Relaxed structures from a DFT study of the aqueous equilibrium [AsO2(OH)2]⁻ + C2H4O2 ⇌ [AsO2(C2H3O2)(OH)]⁻ + H2O; ligand, in any protonation state: acetate

They can include metastable forms and fragments. Learned potentials proposed many of the starting structures.

A dissolved species (1 As, 2 C, 4 H and 5 O atoms, charge -1, singlet), relaxed in B3LYP-D4 in a continuum of water:
12
pbc="F F F"
As -0.534 1.025 1.509
O -0.216 0.241 -0.147
C 0.436 -0.922 -0.235
C 0.584 -1.391 -1.654
O 0.852 -1.521 0.745
H 1.161 -2.322 -1.691
H -0.417 -1.551 -2.085
H 1.078 -0.61 -2.251
O 0.923 1.491 2.133
O -1.432 2.403 0.855
O -1.624 0.091 2.32
H -0.813 3.067 0.501

A dissolved species (1 As, 2 C, 6 H and 6 O atoms, charge -1, singlet), relaxed in B3LYP-D4 in a continuum of water:
15
pbc="F F F"
As 0.726 0.09 1.536
O -0.591 1.395 -1.348
C -0.841 0.158 -1.274
C -1.701 -0.487 -2.337
O -0.429 -0.58 -0.322
H -1.438 -1.545 -2.47
H -2.751 -0.436 -2.002
H -1.618 0.053 -3.289
O 1.838 -1.062 0.765
O -0.566 -0.501 2.383
O 0.766 1.659 0.788
O 1.875 0.642 2.812
H 0.231 1.653 -0.088
H 2.662 -1.062 1.285
H 1.838 0.024 3.561

A dissolved species (1 As, 2 C, 8 H and 7 O atoms, charge -1, singlet), relaxed in B3LYP-D4 in a continuum of water:
18
pbc="F F F"
As -1.082 0.368 0.783
O 0.536 -0.483 -0.138
C 0.878 -0.431 -1.388
C 2.227 -1.037 -1.69
O 0.177 0.075 -2.282
H 2.288 -2.048 -1.26
H 2.408 -1.074 -2.771
H 3.006 -0.426 -1.207
O -1.748 -1.329 0.965
O -1.981 0.517 -0.777
O -2.444 1.048 1.767
O -0.309 2.01 0.459
O -0.04 0.15 2.293
H 0.8 -0.252 2.021
H -1.391 -1.698 1.788
H 0.344 2.167 1.159
H -2.353 2.014 1.782
H -1.316 0.43 -1.505

A dissolved species (1 As, 2 C, 4 H and 5 O atoms, charge -1, singlet), relaxed in B3LYP-D4 in a continuum of water:
12
pbc="F F F"
As 0.889 -0.717 -1.666
O 0.875 0.693 1.01
C -0.212 0.203 0.741
C -1.412 0.236 1.643
O -0.454 -0.425 -0.414
H -1.702 -0.796 1.894
H -2.258 0.696 1.112
H -1.186 0.796 2.557
O 0.064 -1.078 -3.044
O 1.545 0.918 -1.859
O 1.98 -1.75 -0.982
H 1.872 1.225 -0.992

A dissolved species with 12 outer waters (1 As, 2 C, 28 H and 17 O atoms, charge -1, singlet), relaxed in B3LYP-D4 in a continuum of water:
48
pbc="F F F"
As -0.91 1.082 -0.06
O -1.072 0.682 -1.85
C -0.708 -0.521 -2.307
C -0.935 -0.677 -3.778
O -0.245 -1.377 -1.569
H -0.609 -1.669 -4.111
H -2.005 -0.535 -3.994
H -0.383 0.108 -4.317
O 0.695 0.888 0.351
O -1.329 2.764 -0.172
O -2.1 0.276 0.758
H -0.513 3.337 -0.422
O 1.32 2.293 2.633
H 1.071 1.802 1.814
H 1.821 1.631 3.16
O -1.341 -1.893 2.29
H -1.571 -2.656 1.713
H -1.629 -1.104 1.772
O -1.979 -3.904 0.463
H -2.332 -4.773 0.704
H -1.175 -4.076 -0.096
O 1.95 4.712 1.606
H 1.826 3.832 2.047
H 2.908 4.81 1.499
O 0.73 4.194 -0.805
H 1.319 3.509 -1.202
H 1.178 4.435 0.045
O 1.291 -1.319 1.852
H 1.128 -0.555 1.245
H 0.372 -1.603 2.096
O -3.392 3.12 -2.082
H -3.275 2.357 -2.668
H -2.682 3.016 -1.415
O 2.333 -3.503 0.59
H 1.983 -2.703 1.062
H 2.489 -4.157 1.288
O 0.23 -4.084 -1.108
H 0.083 -3.193 -1.484
H 0.997 -3.953 -0.499
O 2.483 0.073 3.898
H 3.441 -0.025 3.799
H 2.091 -0.503 3.193
O 2.252 2.004 -1.582
H 1.998 1.613 -2.431
H 1.724 1.509 -0.906
O -3.493 -1.738 -0.588
H -3.02 -2.534 -0.27
H -3.012 -0.994 -0.162

A dissolved species with 12 outer waters (1 As, 2 C, 32 H and 19 O atoms, charge -1, singlet), relaxed in B3LYP-D4 in a continuum of water:
54
pbc="F F F"
As 0.452 -0.134 -0.259
O 1.8 -1.012 -1.451
C 2.049 -0.829 -2.711
C 3.226 -1.618 -3.225
O 1.392 -0.077 -3.452
H 3.067 -2.687 -3.015
H 3.363 -1.462 -4.301
H 4.133 -1.308 -2.683
O -0.432 -1.735 -0.25
O -0.539 0.342 -1.727
O -0.759 0.584 0.893
O 1.425 1.412 -0.431
O 1.562 -0.683 1.094
H 1.898 -1.603 0.953
H -0.503 -2.09 0.672
H 1.648 1.766 0.463
H -0.723 1.573 0.925
H 0.065 0.316 -2.516
O -0.959 3.336 1.123
H -1.918 3.28 0.913
H -0.54 3.638 0.284
O 2.588 -3.231 0.761
H 2.453 -3.792 1.54
H 1.995 -3.609 0.067
O -0.762 -2.844 2.259
H 0.09 -3.229 2.514
H -0.835 -2.013 2.793
O 0.814 -3.935 -1.237
H 0.313 -3.118 -0.982
H 0.223 -4.671 -1.016
O -2.099 2.589 -2.219
H -2.672 2.736 -1.436
H -1.608 1.762 -2.01
O -3.432 0.119 0.461
H -2.469 0.199 0.66
H -3.436 -0.252 -0.45
O -2.985 -0.818 -2.15
H -2.058 -0.494 -2.036
H -2.911 -1.784 -2.17
O 1.729 2.7 2.05
H 1.752 1.958 2.695
H 0.791 2.963 2.003
O -3.535 2.816 0.204
H -4.405 3.212 0.365
H -3.644 1.835 0.326
O 0.288 3.758 -1.349
H -0.55 3.483 -1.785
H 0.725 2.9 -1.133
O 1.728 0.352 3.547
H 2.524 0.047 4.006
H 1.731 -0.098 2.659
O -0.991 -0.379 3.447
H -0.093 -0.179 3.782
H -0.965 0.008 2.539
